Relaxed surfaces of TlV3O9 (Cc)

Miller indices refer to the conventional cell with roughly a = 14.3 Å, b = 7.2 Å, c = 10.2 Å, beta = 125.7°. A slab's termination, or an adsorbate's site, needn't be the most stable one. Unless it was free, the lattice is the bulk crystal's, which may come from another functional.

A (11-2) slab (54 O, 6 Tl and 18 V atoms), relaxed in r2SCAN+rVV10 with the first 31 atoms held:
78
Lattice="8.0453 0 0 3.8935 13.1943 0 0 0 27.1786" pbc="T T F"
O 3.35 8.096 11.361
O 5.302 1.309 11.515
O 8.623 10.109 11.524
Tl 8.98 12.294 11.496
O 2.483 3.25 11.736
O 7.914 7.436 11.949
V 6.227 2.549 12.095
O 6.923 12.657 12.194
O 7.701 1.97 12.577
V 3.414 8.015 13.01
O 8.266 4.935 13.104
O 5.366 3.323 13.427
V 8.489 6.559 13.359
O 4.893 7.444 13.487
O 4.561 12.075 13.534
Tl 1.311 3.089 13.607
O 2.153 6.902 13.562
O 9.823 12.1 13.552
O 3.095 9.621 13.669
V 6.167 12.778 13.666
O 2.187 1.164 14.163
V 11.145 11.312 14.166
O 2.974 4.154 14.644
O 7.7 7.062 14.73
V 4.561 3.772 14.929
O 7.066 11.878 14.874
O 8.108 3.054 15.443
O 5.336 5.067 15.605
Tl 5.694 7.252 15.577
O 5.909 9.461 15.596
O 11.135 11.403 15.817
O 9.447 8.935 6.735
O 2.773 0.048 7.445
Tl 8.178 2.184 7.716
O 6.409 3.699 8.027
O 3.389 7.881 8.152
V 10.106 9.004 8.16
O 10.798 10.613 8.435
O 7.295 0.262 8.656
V 6.676 12.86 8.997
V 5.643 4.312 9.349
O 5.258 11.76 9.301
V 11.573 11.966 9.29
O 1.196 3.462 9.355
O 3.994 3.703 9.393
O 5.685 5.999 9.356
O 8.873 8.457 9.381
O 8.159 12.169 9.419
Tl 4.785 7.919 9.688
O 2.561 1.186 9.898
V 2.565 2.918 10.119
O 6.329 9.128 10.408
O 6.452 3.734 10.789
V 7.957 8.792 10.817
O 11.043 11.902 10.868
O 4.559 2.341 15.933
O 3.687 7.823 16.191
V 6.748 10.761 16.217
O 8.194 10.265 16.864
V 8.194 2.799 17.082
O 5.799 11.694 17.349
O 1.217 1.478 17.43
V 5.003 1.65 17.518
O 6.762 6.674 17.469
O 8.798 13.128 17.536
O 6.671 2.297 17.716
Tl 9.967 11.391 17.715
O 8.569 4.31 17.824
O 9.563 7.019 17.814
V 3.038 7.966 17.77
V 8.155 6.055 18.217
O 10.809 9.593 18.328
V 5.088 13.044 18.305
O 4.06 2.247 18.629
O 11.545 12.63 18.687
O 4.139 7.323 18.758
O 5.867 13.185 19.675
O 7.877 6.168 19.783

A (100) slab (72 O, 8 Tl and 24 V atoms), relaxed in r2SCAN+rVV10 with the first 40 atoms held:
104
Lattice="10.2516 0 0 0 14.544 0 0 0 26.1831" pbc="T T F"
O 1.435 2.467 11.218
O 8.533 2.825 11.211
O 3.407 4.447 11.211
O 6.561 4.805 11.218
O 1.435 9.739 11.218
O 8.533 10.097 11.211
O 3.407 11.719 11.211
O 6.561 12.077 11.218
V 0.876 0.816 11.526
V 6.002 6.456 11.526
V 0.876 8.088 11.526
V 6.002 13.728 11.526
O 7.324 0.137 11.799
O 2.198 7.135 11.799
O 7.324 7.409 11.799
O 2.198 14.407 11.799
O 10.147 0.81 12.86
O 5.022 6.462 12.86
O 10.147 8.082 12.86
O 5.022 13.734 12.86
Tl 8.122 1.755 13.092
Tl 2.996 5.517 13.092
Tl 8.122 9.027 13.092
Tl 2.996 12.789 13.092
O 6.103 2.663 13.363
O 0.977 4.609 13.363
O 6.103 9.935 13.363
O 0.977 11.881 13.363
O 8.95 3.447 14.255
O 3.824 3.825 14.255
O 8.95 10.719 14.255
O 3.824 11.097 14.255
V 5.161 2.956 14.695
V 0.035 4.316 14.695
V 5.161 10.228 14.695
V 0.035 11.588 14.695
O 7.805 0.505 14.857
O 2.679 6.767 14.857
O 7.805 7.777 14.857
O 2.679 14.039 14.857
Tl 7.165 1.748 6.944
Tl 2.039 12.796 6.944
O 4.947 0.784 7.537
O 10.072 13.76 7.537
O 9.564 6.94 7.594
O 4.439 7.604 7.594
O 1.36 5.395 8.395
O 6.486 9.149 8.395
O 7.892 0.145 8.67
O 2.766 14.399 8.67
V 4.131 0.691 8.941
V 10.02 6.174 8.888
V 4.894 8.37 8.888
V 9.256 13.853 8.941
O 6.863 3.041 9.101
O 1.425 4.223 9.142
O 6.551 10.321 9.142
O 1.737 11.503 9.101
O 8.825 4.996 9.379
O 3.699 9.548 9.379
O 3.638 2.392 9.47
O 8.764 12.152 9.47
O 5.145 7.147 10.141
O 0.019 7.397 10.141
O 10.246 0.181 10.171
V 7.69 3.873 10.216
V 2.564 10.671 10.216
O 5.12 14.363 10.171
V 2.532 3.415 10.269
V 7.658 11.129 10.269
O 4.692 1.372 15.399
O 9.818 13.172 15.399
O 9.777 5.767 15.471
O 4.651 8.777 15.471
O 0.903 3.343 15.937
O 6.058 3.865 15.902
O 0.932 10.679 15.902
O 6.028 11.201 15.937
V 3.581 0.193 16.054
V 8.613 7 16.101
V 3.487 7.544 16.101
V 8.707 14.351 16.054
O 4.391 6.502 16.882
O 9.517 8.042 16.882
O 9.477 0.946 17.008
O 2.436 1.09 17.05
O 7.561 13.454 17.05
O 4.351 13.598 17.008
V 2.043 2.806 17.188
O 3.372 3.643 17.212
O 7.505 6.078 17.209
O 2.38 8.466 17.209
O 8.498 10.901 17.212
V 7.169 11.737 17.188
V 6.557 4.623 17.454
V 1.431 9.921 17.454
Tl 9.454 2.909 18.047
Tl 4.328 11.635 18.047
O 7.545 3.364 18.264
O 2.419 11.18 18.264
O 5.454 4.803 18.554
O 0.328 9.741 18.554
O 1.128 3.054 18.684
O 6.254 11.49 18.684

A (11-1) slab (36 O, 4 Tl and 12 V atoms), relaxed in r2SCAN+rVV10 with the first 21 atoms held:
52
Lattice="8.0453 0 0 0.607 9.1168 0 0 0 26.2201" pbc="T T F"
O 1.607 7.602 11.396
O 7.242 3.068 11.708
V 5.203 6.754 11.678
O 6.912 7.151 11.706
O 4.98 5.188 12.177
V 2.94 2.602 12.343
O 2.015 1.233 12.379
O 4.413 7.817 12.679
O 4.415 2.3 13.033
O 2.079 3.891 13.187
Tl 2.407 8.366 13.351
Tl 6.069 3.762 13.454
O 8.396 9.003 13.813
O 7.732 5.178 13.904
V 1.275 4.964 14.329
O 2.05 6.425 14.355
O 6.945 2.29 14.812
V 7.032 0.653 15.075
O 4.822 4.552 15.111
O 3.25 9.113 15.277
O 6.034 9.082 15.272
Tl 5.279 2.256 7.033
O 5.148 6.759 7.259
O 2.948 3.097 7.91
O 5.184 0.085 8.185
O 3.098 8.391 8.224
V 4.852 7.87 8.376
Tl 2.206 6.749 8.889
O 8.095 7.446 9.206
O 0.693 2.323 9.325
V 2.123 3.322 9.269
O 5.986 2.735 9.369
O 1.556 4.956 9.456
O 4.696 6.975 10.024
V 7.214 2.222 10.287
O 3.18 2.995 10.631
O 7.048 0.525 10.777
V 8.114 7.975 10.77
O 1.373 4.241 15.929
V 4.568 8.67 16.169
O 8.065 0.439 16.499
O 4.693 7.002 16.521
V 4.918 5.178 16.653
O 6.338 4.841 17.262
O 3.951 0.683 17.572
V 1.898 4.099 17.603
O 3.603 4.451 17.664
V 1.142 0.736 17.857
O 3.437 8.977 17.947
O 1.492 2.409 18.109
O 1.148 5.162 18.48
O 0.44 0.161 19.128
